Relaxed crystal structures

CaMg30FeO32 (P4/mmm), relaxed in r2SCAN+U:
{"group": "P4/mmm", "cell": {"a": 8.477, "c": 8.448}, "sites": [["Ca", "1a", 0, 0, 0], ["Mg", "1c", 0.5, 0.5, 0], ["Mg", "1d", 0.5, 0.5, 0.5], ["Mg", "2e", 0, 0.5, 0.5], ["Mg", "2f", 0, 0.5, 0], ["Mg", "4j", 0.2531, 0.2531, 0], ["Mg", "4k", 0.25, 0.25, 0.5], ["Mg", "8s", 0.2547, 0, 0.253], ["Mg", "8t", 0.2506, 0.5, 0.2506], ["Fe", "1b", 0, 0, 0.5], ["O", "2g", 0, 0, 0.262], ["O", "2h", 0.5, 0.5, 0.2502], ["O", "4i", 0, 0.5, 0.251], ["O", "4l", 0.2623, 0, 0], ["O", "4m", 0.2591, 0, 0.5], ["O", "4n", 0.2522, 0.5, 0], ["O", "4o", 0.2514, 0.5, 0.5], ["O", "8r", 0.2496, 0.2496, 0.2499]]}

Mg6FeO8 (Fm-3m), relaxed in r2SCAN+U:
{"group": "Fm-3m", "cell": {"a": 8.35}, "sites": [["Mg", "24d", 0, 0.25, 0.25], ["Fe", "4a", 0, 0, 0], ["O", "8c", 0.25, 0.25, 0.25], ["O", "24e", 0.2282, 0, 0]]}

Ca2FeO4 (Cmce), relaxed in r2SCAN+U:
{"group": "Cmce", "cell": {"a": 5.301, "b": 11.63, "c": 5.413}, "sites": [["Ca", "8f", 0, 0.1438, 0.4844], ["Fe", "4a", 0, 0, 0], ["O", "8e", 0.25, 0.4846, 0.25], ["O", "8f", 0, 0.164, 0.046]]}

CaMg14FeO16 (Pmmm), relaxed in r2SCAN+U:
{"group": "Pmmm", "cell": {"a": 4.289, "b": 8.482, "c": 8.532}, "sites": [["Ca", "1a", 0, 0, 0], ["Mg", "1c", 0, 0, 0.5], ["Mg", "1g", 0, 0.5, 0.5], ["Mg", "2o", 0.5, 0.2558, 0], ["Mg", "2p", 0.5, 0.2513, 0.5], ["Mg", "2s", 0.5, 0, 0.2561], ["Mg", "2t", 0.5, 0.5, 0.2502], ["Mg", "4u", 0, 0.2536, 0.2552], ["Fe", "1e", 0, 0.5, 0], ["O", "1b", 0.5, 0, 0], ["O", "1d", 0.5, 0, 0.5], ["O", "1f", 0.5, 0.5, 0], ["O", "1h", 0.5, 0.5, 0.5], ["O", "2m", 0, 0.2622, 0], ["O", "2n", 0, 0.2511, 0.5], ["O", "2q", 0, 0, 0.2635], ["O", "2r", 0, 0.5, 0.2601], ["O", "4v", 0.5, 0.25, 0.2495]]}
